Relaxed structures: monolayer Bi2Se3 on Tl(0001)

The learned potential PET-MAD placed the sheet on the contact. DFT then relaxed the sheet and the contact's outer planes.

The sheet on a slab of the contact (Bi6Se9Tl16), relaxed in r2SCAN+rVV10:
31
Lattice="0 7.1525 0 -6.1942 -3.5762 0 0 0 32.1898" pbc="T T F"
Tl -5.162 -1.788 7.253
Tl -2.065 0 7.253
Tl -5.162 1.788 7.253
Tl -2.065 3.576 7.253
Tl -3.097 -1.788 9.911
Tl 0 0 9.911
Tl -3.097 1.788 9.911
Tl 0 3.576 9.911
Tl -5.162 -1.788 12.401
Tl -2.065 0 12.401
Tl -5.162 1.788 12.401
Tl -2.065 3.576 12.401
Tl -6.094 3.614 15.038
Tl -3.106 1.715 15.114
Tl -0.109 3.582 15.095
Tl -3.079 -1.748 15.238
Se -4.897 -0.264 18.07
Se -0.799 -0.27 18.096
Se -2.848 3.316 18.063
Bi -4.908 -2.648 19.669
Bi -2.853 0.932 19.692
Bi -0.783 4.497 19.678
Se -2.846 -1.457 21.595
Se -4.916 2.121 21.588
Se -0.78 2.119 21.593
Bi -4.91 -0.266 23.553
Bi -0.783 -0.264 23.555
Bi -2.846 3.314 23.552
Se -4.91 -2.647 25.104
Se -2.846 0.927 25.102
Se -0.784 4.504 25.102

The sheet on a slab of the contact (Bi6Se9Tl20), relaxed in r2SCAN+rVV10:
35
Lattice="0 7.1525 0 -6.1942 -3.5762 0 0 0 34.8857" pbc="T T F"
Tl -3.097 -1.788 7.268
Tl 0 0 7.268
Tl -3.097 1.788 7.268
Tl 0 3.576 7.268
Tl -5.162 -1.788 9.981
Tl -2.065 0 9.981
Tl -5.162 1.788 9.981
Tl -2.065 3.576 9.981
Tl -3.097 -1.788 12.508
Tl 0 0 12.508
Tl -3.097 1.788 12.508
Tl 0 3.576 12.508
Tl -5.162 -1.788 15.072
Tl -2.065 0 15.072
Tl -5.162 1.788 15.072
Tl -2.065 3.576 15.072
Tl -6.07 3.618 17.759
Tl -0.113 3.586 17.823
Tl -3.098 1.698 17.853
Tl -3.068 -1.748 17.99
Se -4.897 -0.276 20.735
Se -2.849 3.306 20.732
Se -0.806 -0.283 20.764
Bi -4.914 -2.66 22.341
Bi -2.854 0.922 22.37
Bi -0.784 4.483 22.354
Se -2.85 -1.469 24.267
Se -4.918 2.11 24.266
Se -0.783 2.106 24.268
Bi -4.914 -0.278 26.232
Bi -0.786 -0.276 26.237
Bi -2.85 3.302 26.231
Se -4.914 -2.66 27.785
Se -2.85 0.916 27.782
Se -0.786 4.492 27.783
